Relaxed structures: AuPt on amorphous Al2O3

The learned potential PET-MAD made the oxide and the electrode by melting and quenching. DFT then relaxed the atoms toward forces of 0.1 eV/Å.

A periodic stack of oxide and electrode (Al58Au38O87Pt38), relaxed in r2SCAN:
221
Lattice="10.5 0 0 0 10.5 0 0 0 28.4335" pbc="T T T"
O 8.87 2.479 0.035
O 0.754 6.703 0.22
O 6.378 6.808 0.292
O 8.827 8.37 0.257
Al 1.527 3.043 0.394
O 8.989 5.855 0.427
Al 8.492 10.205 0.394
O 3.334 2.541 0.652
Al 4.712 1.42 0.807
O 1.868 9.532 0.865
O 4.17 10.23 1.044
O 0.103 3.983 1.099
Al 5.121 5.825 1.067
O 0.815 1.485 1.226
Al 7.466 7.823 1.231
O 3.529 6.524 1.293
O 7.024 9.473 1.454
Al 10.439 5.715 1.608
Al 9.332 2.47 1.798
O 8.657 0.754 1.863
O 5.964 1.516 2.008
Al 2.866 9.776 2.312
O 7.963 3.563 2.404
O 5.838 5.122 2.465
Al 7.07 0.182 2.73
O 1.171 6.349 2.767
Al 0.743 0.989 2.909
Al 2.852 6.672 2.895
O 7.407 7.131 2.857
Al 7.707 5.268 3.036
Al 6.608 2.696 3.167
O 9.444 5.663 3.198
O 2.505 0.68 3.34
O 10.379 2.461 3.377
O 2.959 8.367 3.466
O 0.055 10.043 3.467
O 3.381 5.296 3.829
O 6.125 9.55 4
O 7.369 1.367 4.103
O 5.205 3.176 4.08
Al 5.171 4.987 4.188
Al 0.208 6.287 4.269
Al 6.63 7.846 4.267
O 7.113 4.807 4.657
O 5.338 6.735 4.749
Al 0.196 3.133 4.999
O 0.544 7.82 5.095
Al 0.08 9.575 5.095
Al 2.576 0.955 5.151
O 0.857 4.857 5.158
Al 2.467 8.375 5.318
O 1.663 2.354 5.47
Al 2.654 5.013 5.465
O 4.298 1.11 5.614
Al 5.359 10.164 5.551
O 1.755 9.969 5.691
Al 7.938 1.387 5.784
Al 5.013 2.765 5.804
O 9.119 2.869 5.806
O 7.571 7.907 5.751
O 2.864 6.738 6.018
O 4.215 8.874 5.952
O 9.239 10.361 5.98
Al 7.806 4.082 6.142
O 4.136 4.274 6.069
Al 4.581 7.161 6.32
O 6.687 2.703 6.398
O 6.796 0.051 6.505
Al 8.038 9.325 6.769
O 8.174 5.354 7.21
Al 7.415 6.876 7.352
O 5.672 6.845 7.596
O 8.183 8.266 8.131
Au 1.783 2.637 9.224
Au 4.428 1.53 9.284
Au 4.383 4.171 9.322
Au 1.884 5.322 9.342
Au 10.072 8.201 9.323
Au 9.557 2.911 9.471
Au 9.665 5.598 9.604
Pt 4.561 6.779 9.598
Pt 4.423 9.43 9.587
Pt 1.886 0.016 9.669
Pt 2.145 7.926 9.794
Au 9.657 0.281 9.854
Au 6.815 3.13 9.897
Au 6.881 0.341 10.154
Au 6.55 8.196 10.809
Pt 6.209 5.558 11.411
Pt 3.285 3.042 11.616
Pt 0.657 3.807 11.62
Pt 3.605 0.437 11.745
Pt 8.513 4.148 11.765
Pt 3.5 5.71 11.771
Pt 0.807 6.44 11.782
Pt 0.931 1.235 11.897
Pt 8.61 6.733 11.949
Pt 3.78 8.333 11.937
Au 0.749 9.078 11.881
Au 8.461 9.435 12.233
Au 5.879 1.967 12.29
Au 8.601 1.587 12.4
Pt 5.353 9.813 13.553
Au 4.978 4.311 13.739
Pt 2.244 4.402 13.804
Pt 0.084 2.626 13.994
Pt 10.179 5.178 13.953
Pt 2.208 7.063 14.025
Pt 4.864 7.119 13.978
Au 2.529 9.78 14.021
Au 3.36 1.868 14.132
Au 7.497 4.992 14.066
Pt 7.374 7.836 14.145
Pt 10.359 10.49 14.102
Pt 10.094 7.806 14.166
Au 6.254 1.697 14.91
Au 8.942 1.739 15.978
Au 6.396 9.635 16.095
Au 3.647 4.206 16.227
Pt 0.987 4.292 16.238
Au 1.223 1.672 16.264
Pt 8.889 4.339 16.306
Pt 6.156 6.792 16.253
Pt 3.522 6.86 16.331
Au 9.001 9.602 16.304
Pt 6.296 4.117 16.4
Pt 0.891 6.9 16.399
Pt 8.782 6.955 16.361
Au 3.792 9.487 16.416
Au 1.143 9.531 16.466
Au 4.009 1.599 16.786
Pt 6.782 1.613 17.566
Pt 4.862 5.947 18.508
Pt 5.232 8.488 18.53
Pt 7.368 6.764 18.638
Pt 4.964 3.371 18.733
Au 2.278 3.678 18.657
Pt 7.527 4.082 18.742
Pt 2.213 6.357 18.656
Pt 10.029 6.996 18.739
Au 1.994 0.976 18.803
Au 10.164 4.197 18.755
Au 7.626 9.67 18.793
Au 10.345 9.676 18.978
Au 9.054 1.64 19.07
Au 2.581 8.91 19.067
Au 4.991 0.529 19.305
Au 0.575 2.481 20.735
Au 3.366 2.204 20.812
O 2.243 6.017 20.874
O 9.841 7.335 20.94
O 8.106 4.452 21.127
O 5.071 4.549 21.332
Al 6.705 5.28 21.634
Al 0.8 6.679 21.64
O 6.916 6.974 21.65
O 6.491 1.937 21.827
Al 3.625 5.473 21.795
O 7.432 9.291 21.792
Al 8.487 7.879 21.903
Al 9.5 3.931 22.055
Al 6.929 0.364 22.392
Al 5.855 8.278 22.433
Al 5.562 3.191 22.502
O 0.198 5.228 22.585
O 4.239 7.042 22.581
O 5.237 9.979 22.744
O 1.382 7.774 22.931
O 2.946 4.514 23.242
O 6.256 4.745 23.401
O 9.047 3.332 23.584
O 9.095 7.651 23.616
O 7.836 0.604 23.821
O 4.713 2.317 23.813
Al 4.403 0.444 23.906
Al 1.276 4.871 23.945
Al 2.903 7.281 23.852
O 6.431 7.769 24.064
O 2.732 0.945 24.32
Al 3.007 2.876 24.361
Al 5.832 6.123 24.434
Al 8.346 2.086 24.492
Al 0.202 7.673 24.496
O 1.331 3.315 24.751
O 1.509 6.386 24.845
O 3.226 8.816 24.801
O 4.247 6.472 25.126
Al 8.006 7.649 25.093
O 0.414 9.442 25.085
Al 2.053 10.105 25.266
O 5.303 0.465 25.445
O 9.666 1.476 25.561
Al 5.362 2.212 25.743
O 7.085 2.522 25.733
O 3.88 3.186 25.938
O 6.958 6.277 25.869
O 7.923 9.283 25.853
Al 9.498 10.242 25.946
Al 0.246 2.815 26.069
O 9.613 7.311 26.055
Al 4.13 7.905 26.087
Al 6.413 10.016 26.473
O 10.03 4.267 26.617
O 2.379 10.316 26.983
O 5.083 8.988 27.072
O 1.21 2.087 27.345
Al 6.556 5.595 27.407
O 3.023 7.653 27.422
Al 7.31 2.348 27.573
O 7.305 0.494 27.655
O 5.402 2.217 27.714
Al 3.881 3.591 27.674
O 7.382 4.161 27.739
O 9.979 10.323 27.673
Al 9.766 7.161 27.806
O 4.922 5.01 27.931
O 2.362 4.533 28.033
Al 9.153 4.211 28.081
Al 3.326 9.323 28.126
Al 1.07 0.404 28.196
Al 2.388 6.268 28.284

A periodic stack of oxide and electrode (Al58Au38O87Pt38), relaxed in r2SCAN:
221
Lattice="10.5 0 0 0 10.5 0 0 0 28.1899" pbc="T T T"
O 7.026 2.341 0.283
O 2.33 1.583 0.372
O 2.083 9.688 0.426
O 6.728 7.42 0.463
Al 2.06 7.831 0.585
Al 8.179 1.088 0.82
O 3.988 7.845 0.788
Al 0.256 9.868 0.856
O 5.017 3.551 1.095
Al 6.844 4.035 1.142
O 0.206 3.035 1.253
Al 1.312 4.524 1.291
O 2.126 6.239 1.413
O 0.457 8.176 1.557
Al 2.493 0.509 1.795
O 10.248 5.285 1.929
Al 7.059 7.157 2.225
O 6.569 5.487 2.273
O 0.796 0.311 2.401
O 8.592 0.642 2.414
O 7.881 3.505 2.46
Al 9.606 3.701 2.469
Al 4.358 8.217 2.47
Al 4.049 3.306 2.561
Al 10.335 6.907 2.597
O 2.544 4.222 2.698
O 3.537 9.71 2.795
O 3.546 1.643 2.884
O 8.64 7.342 3.012
O 6.043 8.42 3.001
Al 2.524 5.948 3.089
Al 9.96 0.948 3.435
O 3.966 6.813 3.53
O 10.047 2.725 3.892
O 5.092 3.784 3.934
Al 7.02 4.492 3.894
O 1.07 6.537 3.87
Al 4.092 0.395 3.994
O 8.799 5.139 4.422
O 5.827 0.403 4.497
Al 6.266 9.182 4.672
O 6.591 6.18 4.784
Al 8.302 6.844 4.806
O 9.742 0.13 5.014
O 7.474 3.195 5.149
Al 4.912 6.652 5.097
Al 9.438 3.73 5.31
O 7.756 8.598 5.302
O 3.234 0.076 5.497
Al 4.219 3.748 5.508
O 4.874 8.396 5.532
Al 6.514 1.784 5.603
O 2.616 3.038 5.725
Al 0.878 6.528 5.669
O 9.822 7.404 5.684
Al 9.365 9.089 5.913
O 0.485 4.797 6.036
O 4.196 5.387 6.035
O 2.148 7.642 6.097
O 4.915 2.262 6.267
Al 3.287 8.904 6.455
Al 9.339 0.996 6.614
Al 3.244 1.515 6.576
O 10.023 2.591 6.602
O 7.589 0.956 6.671
Al 1.198 3.308 6.886
O 9.765 9.971 7.388
O 1.934 1.773 7.717
Au 4.337 5.325 8.353
Au 7.106 6.108 8.439
Pt 2.672 10.318 8.463
Au 6.516 8.666 8.707
Au 6.679 0.981 8.752
Pt 3.794 7.985 8.914
Au 1.46 4.565 9.204
Pt 1.251 7.336 9.248
Au 6.527 3.677 9.328
Pt 0.226 9.77 9.272
Pt 9.114 7.66 9.463
Au 9.203 4.432 9.593
Pt 4.683 10.101 10.119
Au 0.297 1.927 10.216
Pt 8.249 9.944 10.461
Pt 3.893 3.994 10.682
Pt 5.123 6.411 10.749
Pt 2.919 1.491 10.917
Pt 8.209 2.071 11.003
Pt 5.563 1.847 11.095
Pt 2.203 9.28 11.067
Pt 7.738 6.337 11.207
Pt 2.564 6.311 11.286
Pt 10.437 6.243 11.413
Pt 6.336 8.611 11.704
Au 1.43 3.779 12.021
Au 10.335 10.255 12.118
Au 6.369 4.163 12.317
Au 9.115 4.19 12.57
Pt 4.308 0.066 12.833
Pt 3.889 7.969 12.886
Au 7.126 0.381 12.981
Au 4.069 2.769 13.23
Au 1.106 8.02 13.224
Au 8.8 7.984 13.283
Au 1.657 1.406 13.449
Pt 6.353 6.625 13.495
Au 9.336 1.758 13.715
Au 3.651 5.397 13.663
Au 0.702 5.325 14.173
Pt 5.659 9.053 14.682
Au 8.419 5.533 15.013
Au 5.747 4.011 15.07
Au 3.003 10.225 15.206
Au 5.5 1.247 15.262
Au 0.223 0.027 15.45
Au 2.639 7.242 15.514
Pt 0.497 2.859 15.608
Au 7.957 0.09 15.677
Au 10.367 7.646 15.707
Au 3.134 2.569 15.874
Pt 5.31 6.688 15.862
Au 8.208 2.957 15.956
Pt 7.633 7.907 16.306
Au 1.211 5.266 16.89
Pt 3.912 4.825 17.131
Pt 4.365 8.796 17.121
Pt 1.654 9.129 17.329
Pt 6.605 5.032 17.46
Pt 6.029 2.349 17.721
Pt 9.041 5.858 17.714
Pt 9.445 9.37 17.744
Pt 10.148 3.405 18.05
Au 6.337 10.243 18.202
Au 3.571 0.65 18.311
Au 0.756 0.968 18.312
Pt 8.54 1.273 18.258
Au 2.453 3.137 18.725
Pt 5.061 6.777 18.743
Pt 0.367 7.346 18.78
Pt 7.496 7.902 18.866
Pt 7.849 3.577 19.329
Au 2.518 5.812 19.382
Pt 5.223 4.239 19.534
Au 3.1 8.472 19.537
Au 10.247 5.153 20.169
Al 3.238 0.43 20.996
O 7.697 8.308 21.007
O 4.548 1.692 21.083
O 7.429 0.738 21.187
O 2.039 9.681 21.207
O 9.861 0.604 21.495
Al 8.761 2.053 21.462
O 10.015 3.376 21.569
O 4.734 4.224 21.556
O 2.184 1.821 21.686
Al 8.509 9.805 21.661
Al 5.816 0.762 21.849
O 4.667 9.871 21.764
Al 3.638 2.908 22.017
Al 7.325 7.03 22.124
Al 0.61 10.017 22.083
O 5.49 7.028 22.202
Al 1.022 2.999 22.321
O 9.949 8.726 22.385
O 7.274 5.211 22.509
O 2.295 4.226 22.577
Al 5.486 5.316 22.616
Al 4.585 8.449 22.757
O 8.281 2.458 23.256
O 8.102 10.01 23.421
O 6.003 1.308 23.488
Al 8.179 4.18 23.684
O 7.881 7.394 23.75
O 3.911 2.767 23.841
O 3.151 8.421 23.817
O 1.028 10.356 23.835
O 0.687 2.616 24.049
Al 9.165 8.631 24.023
Al 3.18 4.338 24.098
O 4.737 5.237 24.247
O 5.521 8.816 24.233
Al 7.668 1.008 24.29
O 9.576 4.792 24.591
Al 1.668 8.897 24.619
Al 0.419 1.116 24.924
Al 5.041 1.828 24.921
O 0.17 8.02 24.926
Al 6.835 8.026 25.059
Al 0.473 3.946 25.177
O 7.25 4.288 25.249
O 2.04 4.808 25.348
Al 4.12 9.312 25.277
O 9.258 0.751 25.397
O 3.966 0.566 25.531
O 6.574 0.996 25.783
Al 5.609 4.921 25.85
O 8.222 8.829 25.77
O 2.514 9.264 26.119
O 6.453 6.655 26.18
O 5.033 3.218 26.315
O 1.347 1.335 26.379
Al 8.721 4.513 26.351
Al -0.001 7.527 26.623
O 10.125 3.427 26.664
O 5.256 8.879 26.697
O 9.264 6.285 26.848
Al 8.956 10.161 26.822
Al 2.538 5.443 26.983
O 4.281 5.872 26.975
Al 2.769 0.419 27.117
Al 6.028 10.452 27.108
O 1.579 6.952 27.219
Al 7.673 6.543 27.492
O 10.146 9.006 27.494
Al 5.105 7.371 27.665
O 7.518 4.814 27.827
Al 0.753 2.338 27.87
Al 5.291 2.437 27.921
O 1.895 4.122 27.887
O 4.714 0.777 27.956
O 7.546 10.26 27.969
O 9.838 0.843 28.186

A periodic stack of oxide and electrode (Al58Au38O87Pt38), relaxed in r2SCAN:
221
Lattice="10.5 0 0 0 10.5 0 0 0 28.4809" pbc="T T T"
O 9.021 8.411 0.11
O 1.279 0.814 0.335
O 6.775 0.111 0.369
O 6.445 7.471 0.504
O 8.948 2.002 0.559
Al 7.16 5.894 0.572
Al 10.13 7.162 0.724
Al 7.352 8.935 0.72
Al 2.804 1.42 1.304
Al 10.476 1.538 1.252
O 5.675 5.031 1.342
Al 4.129 6.06 1.288
O 8.73 6.265 1.547
Al 2.641 8.734 1.504
O 1.132 7.656 1.709
Al 7.776 0.979 1.764
O 3.78 2.77 1.991
O 6.673 2.23 2.247
O 3.914 7.653 2.231
Al 5.454 3.421 2.295
O 2.844 5.23 2.316
O 2.924 10.357 2.271
O 1.272 2.159 2.433
O 7.634 9.633 2.397
O 9.556 0.87 2.648
Al 1.721 6.43 2.967
Al 8.953 5.989 3.229
O 0.193 5.661 3.337
Al 3.033 3.595 3.424
Al 0.323 1.343 3.771
O 4.784 4.154 3.818
O 8.569 4.418 3.942
Al 2.986 0.227 4.017
Al 7.552 8.936 3.997
O 8.751 7.5 4.147
Al 4.268 7.789 4.06
O 6.133 7.902 4.227
O 2.378 7.372 4.3
O 3.338 1.906 4.412
O 1.269 0.053 4.58
Al 0.047 4.359 4.564
O 1.874 4.275 4.705
O 4.039 9.492 4.671
O 10.442 2.585 4.904
Al 4.998 4.818 5.415
O 4.516 6.539 5.429
O 7.628 10.151 5.375
O 6.067 2.329 5.591
Al 8.084 4.298 5.663
Al 9.319 7.144 5.843
Al 4.37 2.118 5.884
O 6.647 5.303 5.903
O 9.61 5.366 5.927
Al 6.176 7.153 5.917
Al 1.925 7.382 6.031
O 0.238 8.144 6.021
Al 7.34 1.347 6.19
Al 0.933 9.802 6.214
O 3.917 3.795 6.4
O 8.505 2.724 6.457
Al 2.212 4.336 6.526
Al 4.115 9.616 6.509
O 7.819 7.681 6.576
Al 10.259 2.276 6.71
O 2.467 8.963 6.68
O 4.026 0.767 6.863
O 2.016 5.977 6.944
O 5.57 8.666 6.856
O 0.054 0.57 6.986
Al 7.25 9.322 7.102
O 1.002 3.331 7.284
O 7.269 0.468 7.713
Au 9.781 5.756 9.057
Au 5.442 5.49 9.176
Pt 0.086 0.337 9.257
Au 5.363 2.82 9.268
Au 8.426 8.716 9.445
Pt 0.183 3.107 9.477
Au 7.955 3.681 9.468
Au 3.034 6.785 9.549
Au 0.565 8.152 9.466
Pt 7.988 0.969 9.685
Au 5.611 8.229 9.737
Au 2.956 4.113 9.823
Au 2.927 9.417 9.895
Pt 2.466 1.484 10.011
Au 5.212 0.374 10.302
Pt 7.586 6.389 10.537
Pt 1.028 5.614 11.086
Pt 9.461 2.138 11.62
Pt 10.145 10.07 11.674
Pt 4.251 2.669 11.797
Pt 6.523 4.264 11.81
Au 4.843 6.369 11.843
Pt 9.647 7.479 11.921
Au 7.346 9.343 11.943
Pt 1.475 2.974 12.046
Pt 9.208 4.801 11.961
Pt 6.798 1.701 12.147
Au 2.028 7.958 12.302
Pt 2.157 0.297 12.403
Pt 4.557 9.066 12.358
Pt 2.669 5.326 13.167
Au 7.309 6.803 13.384
Pt 8.622 0.535 13.695
Pt 4.706 0.909 13.697
Au 8.121 3.503 14.007
Pt 3.022 2.874 14.214
Pt 0.351 4.215 14.151
Au 0.288 6.865 14.221
Pt 0.383 9.511 14.243
Pt 0.52 1.616 14.298
Au 5.378 4.207 14.255
Au 4.513 7.005 14.5
Pt 3.034 9.434 14.528
Au 6.382 9.38 14.55
Au 6.844 1.642 15.557
Au 8.591 8.08 15.675
Au 7.466 5.486 15.875
Au 2.275 5.713 15.926
Pt 9.451 0.248 16.209
Pt 4.524 0.066 16.403
Pt 1.7 0.199 16.414
Au 9.385 2.938 16.392
Pt 4.493 2.71 16.503
Au 1.688 3.005 16.529
Au 10.111 5.554 16.554
Au 4.801 5.301 16.831
Au 6.008 7.725 16.751
Pt 0.57 8.206 16.753
Pt 3.311 8.1 16.852
Pt 7.152 10.092 17.403
Pt 6.965 3.606 17.768
Pt 3.144 1.393 18.504
Pt 5.729 1.441 18.602
Au 0.493 1.442 18.723
Au 1.817 6.559 18.674
Pt 9.47 9.505 18.654
Pt 8.385 1.552 18.809
Au 9.555 6.804 18.933
Au 1.839 9.44 18.906
Au 4.725 9.38 18.948
Au 9.568 4.045 19.025
Au 1.813 3.885 19.147
Pt 4.503 3.774 19.181
Au 4.605 6.631 19.217
Pt 7.199 8.068 19.151
Au 7.131 5.36 19.664
Al 9.108 9.709 21.134
Al 8.789 1.921 21.423
O 0.329 8.807 21.416
O 4.44 3.872 21.499
O 3.609 6.684 21.49
O 7.742 0.353 21.605
O 10.103 0.653 21.625
O 3.004 9.789 21.725
O 5.184 1.215 21.798
O 7.475 3.146 21.794
O 7.255 5.844 21.822
O 1.945 1.616 21.912
O 5.685 8.711 21.941
Al 1.148 10.315 22
Al 5.782 2.907 22.098
Al 3.907 8.286 22.099
Al 3.514 0.931 22.218
O 9.83 3.238 22.215
Al 3.513 5.142 22.316
Al 6.984 7.484 22.346
O 8.535 8.36 22.304
Al 6.26 10.377 22.33
Al 10.142 7.581 22.444
Al 8.467 4.603 22.548
O 9.88 5.842 22.547
Al 1.002 2.919 22.665
O 1.841 4.553 22.814
Al 0.691 5.605 23.744
O 0.861 7.37 23.767
O 3.641 8.029 23.832
O 1.297 9.999 23.774
O 5.756 2.873 23.886
O 4.253 5.356 23.94
O 3.564 1.091 23.995
O 6.532 7.346 24.083
O 6.07 10.476 24.073
O 8.094 4.813 24.275
O 1.027 2.37 24.366
Al 2.027 8.446 24.606
Al 4.843 6.932 24.748
Al 1.998 0.78 24.775
Al 5.111 1.438 24.827
Al 5.185 4.188 24.949
Al 7.433 6.155 25.117
O 0.462 5.002 25.384
Al 6.12 9.509 25.613
O 5.863 5.592 25.784
O 4.366 2.909 25.86
Al 0.779 3.24 25.915
O 2.583 9.652 25.886
O 2.386 7.085 25.996
O 8.815 6.814 26.101
O 4.965 8.185 26.103
O 5.34 0.453 26.331
O 7.648 9.28 26.302
O 1.826 1.498 26.453
Al 9.611 5.297 26.737
O 0.121 9.407 26.732
O 9.754 3.411 26.813
Al 9.111 8.565 26.759
Al 3.419 8.2 26.958
Al 3.184 2.55 27.051
O 2.121 3.988 27.068
Al 2 5.809 27.202
Al 1.529 10.25 27.312
O 6.698 2.571 27.511
Al 8.284 3.103 27.796
Al 5.75 1.191 27.863
O 8.12 4.915 27.904
O 0.32 6.098 27.916
O 3.36 6.457 28.221
O 3.935 1.554 28.313
O 2.71 9.134 28.297

A periodic stack of oxide and electrode (Al58Au38O87Pt38), relaxed in r2SCAN:
221
Lattice="10.5 0 0 0 10.5 0 0 0 28.0709" pbc="T T T"
O 8.38 3.153 0.037
O 9.322 5.737 0.058
O 8.651 0.412 0.18
Al 5.31 5.156 0.393
O 5.732 3.366 0.617
Al 8.107 6.993 0.617
O 6.326 6.532 0.672
O 3.6 5.3 0.89
O 5.024 0.692 1.015
O 4.208 8.503 1.015
Al 2.533 7.559 1.125
O 1.071 6.328 1.248
Al 3.334 10.133 1.225
Al 1.23 2.072 1.316
Al 7.335 3.231 1.496
O 7.481 8.547 1.524
O 2.052 3.501 1.798
Al 5.77 8.059 1.848
O 1.841 9.124 1.758
Al 8.982 0.679 1.857
O 2.611 1.108 1.962
O 7.453 1.561 2.296
O 10.315 1.791 2.35
O 8.835 6.696 2.312
Al 2.565 5.114 2.443
O 9.68 9.763 2.535
Al 5.853 0.78 2.577
O 7.208 4.504 2.622
Al 0.028 6.293 2.699
O 3.018 6.837 2.74
Al 8.661 8.41 2.892
O 5.744 9.601 3.049
Al 3.224 2.503 3.055
O 3.766 4.191 3.45
O 5.655 7.023 3.369
Al 1.032 9.189 3.408
O 4.844 1.784 3.616
O 1.043 5.212 3.646
Al 6.956 5.771 3.795
O 10.436 7.746 3.795
Al 0.337 1.611 4.045
Al 3.838 7.439 4.202
O 1.978 2.195 4.296
O 2.609 8.839 4.306
O 7.921 8.424 4.519
O 0.507 10.453 4.603
Al 6.296 9.189 4.709
O 9.521 2.258 5.014
Al 4.372 4.634 5.053
O 8.349 5.879 5.059
O 6.62 0.391 5.244
O 6.049 5.067 5.195
O 3.255 6.016 5.303
Al 5.249 1.759 5.434
Al 1.531 5.38 5.358
Al 9.4 7.372 5.352
O 4.778 8.57 5.444
Al 8.026 1.431 5.767
Al 3.281 9.581 5.782
O 6.846 2.735 5.918
O 4.108 3.152 5.942
O 3.748 0.764 5.954
Al 2.526 2.256 6.037
Al 7.539 4.475 6.126
O 0.462 6.517 6.134
O 1.4 3.841 6.218
Al 0.214 10.34 6.405
O 9.917 8.684 6.473
Al 10.373 2.925 6.563
O 1.025 1.48 6.783
O 1.846 9.305 6.834
O 9.108 0.673 6.907
O 9.029 3.957 6.979
Al 0.844 7.856 7.235
Au 6.671 5.373 8.545
Au 7.601 7.957 8.605
Au 6.153 2.589 8.703
Au 5.895 10.337 8.665
Au 4.912 7.563 8.829
Pt 8.676 0.12 8.894
Au 9.525 5.172 8.952
Au 3.447 1.905 9.111
Au 2.245 6.95 9.174
Au 4.088 4.784 9.311
Pt 3.176 9.681 9.307
Pt 0.923 0.689 9.357
Au 1.431 3.891 9.439
Au 10.272 8.37 9.487
Pt 9.553 2.482 9.957
Pt 7.472 3.959 10.764
Pt 7.309 1.336 10.973
Pt 7.896 9.279 11.011
Pt 0.38 6.141 11.077
Au 8.127 6.542 11.129
Pt 5.234 9.356 11.127
Pt 4.935 2.916 11.242
Pt 10.127 0.14 11.542
Pt 3.242 0.57 11.586
Au 3.922 7.049 11.598
Au 1.68 8.754 11.599
Pt 1.194 2.25 11.758
Pt 2.757 4.631 11.784
Pt 9.707 4.066 12.143
Au 5.801 5.266 12.484
Pt 9.644 8.312 12.932
Pt 5.542 0.924 13.043
Au 6.676 7.972 13.048
Pt 7.484 2.969 13.214
Pt 8.135 0.14 13.329
Pt 1.665 6.571 13.336
Au 3.293 2.497 13.475
Au 3.98 9.068 13.6
Pt 9.988 1.909 13.891
Au 1.381 10.383 13.894
Pt 1.126 3.977 13.985
Pt 9.634 5.823 14.045
Pt 3.822 5.15 14.375
Pt 7.27 5.073 14.852
Pt 5.484 2.964 15.034
Au 6.469 9.777 15.244
Pt 5.492 7.121 15.334
Pt 0.311 7.855 15.323
Au 3.715 0.704 15.425
Pt 8.178 7.543 15.394
Pt 2.913 7.511 15.494
Pt 7.83 1.745 15.555
Au 9.436 10.08 15.928
Au 9.517 3.932 16.058
Pt 1.295 5.534 16.161
Au 0.749 1.719 16.282
Au 2.959 3.373 16.271
Pt 1.755 9.677 16.634
Pt 5.322 4.941 16.796
Pt 4.521 9.031 16.925
Pt 5.783 1.054 17.22
Au 7.895 5.789 17.732
Pt 7.253 3.205 17.753
Au 7.932 8.457 18.007
Au 0.124 8.298 18.344
Au 8.263 0.637 18.411
Au 3.06 5.415 18.444
Au 0.18 5.594 18.473
Au 3.327 0.418 18.631
Au 5.473 7.02 18.552
Pt 0.558 0.469 18.721
Au 9.752 2.962 18.655
Au 4.648 3.051 18.677
Au 1.925 2.916 18.792
Au 2.838 8.071 18.765
Au 5.862 9.743 19.213
O 9.951 5.989 20.471
O 0.509 0.518 20.941
O 3.399 0.494 21.189
Al 0.281 7.294 21.346
O 1.807 8.318 21.46
Al 1.895 10.11 21.477
O 8.339 1.768 21.556
Al 9.544 4.707 21.564
Al 10.019 1.654 21.799
O 0.214 3.368 21.82
O 5.466 2.942 21.948
O 7.849 4.443 21.857
Al 4.051 1.835 22.04
Al 7.206 2.843 22.239
O 1.421 5.987 22.185
O 9.633 8.25 22.184
O 6.829 7.306 22.337
O 3.107 3.324 22.409
Al 1.625 4.223 22.544
Al 2.663 7.222 22.732
O 3.979 5.925 22.85
O 4.119 8.364 22.924
Al 4.656 4.268 22.974
Al 8.119 8.438 22.987
Al 7.758 5.882 23.116
O 9.549 5.59 23.155
Al 5.34 7.06 23.325
O 2.046 10.337 23.286
O 7.563 9.94 23.541
O 4.549 0.96 23.593
O 10.02 1.105 23.553
O 6.211 5.153 23.621
Al 3.744 9.889 23.678
O 7.142 2.183 23.992
Al 8.323 0.824 24.154
O 1.275 4.501 24.239
Al 0.365 6.093 24.279
Al 0.941 0.576 24.433
O 8.125 7.288 24.399
O 1.674 7.428 24.365
Al 5.503 1.981 24.703
O 4.787 3.577 24.668
O 5.53 6.959 25.147
O 1.588 1.989 25.338
O 3.679 9.289 25.347
Al 5.649 5.11 25.404
Al 0.845 3.612 25.667
Al 2.061 8.491 25.814
O 8.612 0.598 25.905
O 10.232 5.886 25.893
Al 7.172 7.332 25.873
O 1.153 10.055 25.863
O 9.662 3.232 26.04
O 7.269 5.366 26.236
O 5.319 1.242 26.324
O 6.319 9.259 26.594
Al 4.74 9.981 26.593
Al 1.983 1.048 26.834
Al 8.802 4.641 26.831
O 4.614 4.893 26.832
O 1.482 4.551 27.069
O 8.336 8.003 27.136
Al 7.963 9.777 27.055
Al 9.26 1.811 27.178
O 1.876 7.5 27.298
O 3.209 2.497 27.514
Al 0.56 6.13 27.508
O 3.2 10.411 27.517
Al 3.092 4.266 27.594
O 0.578 1.61 27.815
Al 4.86 1.998 27.902
